Relaxed crystal structures

NaTiS2 (P63/mmc), relaxed in r2SCAN:
{"group": "P6_3/mmc", "cell": {"a": 3.578, "c": 13.363}, "sites": [["Ti", "2a", 0, 0, 0], ["Na", "2c", "1/3", "2/3", 0.25], ["S", "4f", "1/3", "2/3", 0.6049]]}

InTiS2 (P63/mmc), relaxed in r2SCAN:
{"group": "P6_3/mmc", "cell": {"a": 3.397, "c": 16.611}, "sites": [["Ti", "2a", 0, 0, 0], ["In", "2c", "1/3", "2/3", 0.25], ["S", "4f", "1/3", "2/3", 0.5868]]}

InTiS2 (P63/mmc), relaxed in r2SCAN:
{"group": "P6_3/mmc", "cell": {"a": 3.39, "c": 17.16}, "sites": [["Ti", "2a", 0, 0, 0], ["In", "2c", "1/3", "2/3", 0.25], ["S", "4f", "1/3", "2/3", 0.0834]]}

HgTiS2 (P63/mmc), relaxed in r2SCAN:
{"group": "P6_3/mmc", "cell": {"a": 3.398, "c": 18.46}, "sites": [["Ti", "2a", 0, 0, 0], ["Hg", "2c", "1/3", "2/3", 0.25], ["S", "4f", "1/3", "2/3", 0.0767]]}

AuTiS2 (P63/mmc), relaxed in r2SCAN:
{"group": "P6_3/mmc", "cell": {"a": 3.405, "c": 15.044}, "sites": [["Ti", "2a", 0, 0, 0], ["Au", "2c", "1/3", "2/3", 0.25], ["S", "4f", "1/3", "2/3", 0.0952]]}

AgTiS2 (P63/mmc), relaxed in r2SCAN:
{"group": "P6_3/mmc", "cell": {"a": 3.4, "c": 15.382}, "sites": [["Ti", "2a", 0, 0, 0], ["Ag", "2c", "1/3", "2/3", 0.25], ["S", "4f", "1/3", "2/3", 0.0936]]}

AgTiS2 (P63/mmc), relaxed in PBEsol:
{"group": "P6_3/mmc", "cell": {"a": 3.319, "c": 15.325}, "sites": [["Ti", "2a", 0, 0, 0], ["Ag", "2c", "1/3", "2/3", 0.25], ["S", "4f", "1/3", "2/3", 0.095]]}

LiTiS2 (P63/mmc), relaxed in r2SCAN:
{"group": "P6_3/mmc", "cell": {"a": 3.409, "c": 12.695}, "sites": [["Li", "2a", 0, 0, 0], ["Ti", "2c", "1/3", "2/3", 0.25], ["S", "4f", "1/3", "2/3", 0.6304]]}

TlTiS2 (P63/mmc), relaxed in r2SCAN:
{"group": "P6_3/mmc", "cell": {"a": 3.427, "c": 17.896}, "sites": [["Ti", "2a", 0, 0, 0], ["Tl", "2c", "1/3", "2/3", 0.25], ["S", "4f", "1/3", "2/3", 0.0791]]}

TlTiS2 (P63/mmc), relaxed in r2SCAN:
{"group": "P6_3/mmc", "cell": {"a": 3.439, "c": 16.736}, "sites": [["Ti", "2a", 0, 0, 0], ["Tl", "2c", "1/3", "2/3", 0.25], ["S", "4f", "1/3", "2/3", 0.5852]]}

LiTiS2 (R-3m), relaxed in r2SCAN:
{"group": "R-3m", "cell": {"a": 3.501, "c": 36.665}, "sites": [["Li", "6c", 0, 0, 0.0843], ["Ti", "3a", 0, 0, 0], ["Ti", "3b", 0, 0, 0.5], ["S", "6c", 0, 0, 0.2059], ["S", "6c", 0, 0, 0.3726]]}

TlTiSe2 (P63/mmc), relaxed in PBEsol:
{"group": "P6_3/mmc", "cell": {"a": 3.507, "c": 16.95}, "sites": [["Ti", "2a", 0, 0, 0], ["Tl", "2c", "1/3", "2/3", 0.25], ["Se", "4f", "1/3", "2/3", 0.5912]]}

GaTiS2 (P63/mmc), relaxed in r2SCAN:
{"group": "P6_3/mmc", "cell": {"a": 3.352, "c": 16.516}, "sites": [["Ti", "2a", 0, 0, 0], ["Ga", "2c", "1/3", "2/3", 0.25], ["S", "4f", "1/3", "2/3", 0.0874]]}

TiTaN2 (P63/mmc), relaxed in PBEsol:
{"group": "P6_3/mmc", "cell": {"a": 2.97, "c": 10.349}, "sites": [["Ti", "2a", 0, 0, 0], ["Ta", "2c", "1/3", "2/3", 0.25], ["N", "4f", "1/3", "2/3", 0.6207]]}

TiNbN2 (P63/mmc), relaxed in PBEsol:
{"group": "P6_3/mmc", "cell": {"a": 2.975, "c": 10.32}, "sites": [["Ti", "2a", 0, 0, 0], ["Nb", "2c", "1/3", "2/3", 0.25], ["N", "4f", "1/3", "2/3", 0.6194]]}

TiWN2 (P63/mmc), relaxed in PBEsol:
{"group": "P6_3/mmc", "cell": {"a": 2.879, "c": 10.728}, "sites": [["Ti", "2a", 0, 0, 0], ["W", "2c", "1/3", "2/3", 0.25], ["N", "4f", "1/3", "2/3", 0.6271]]}
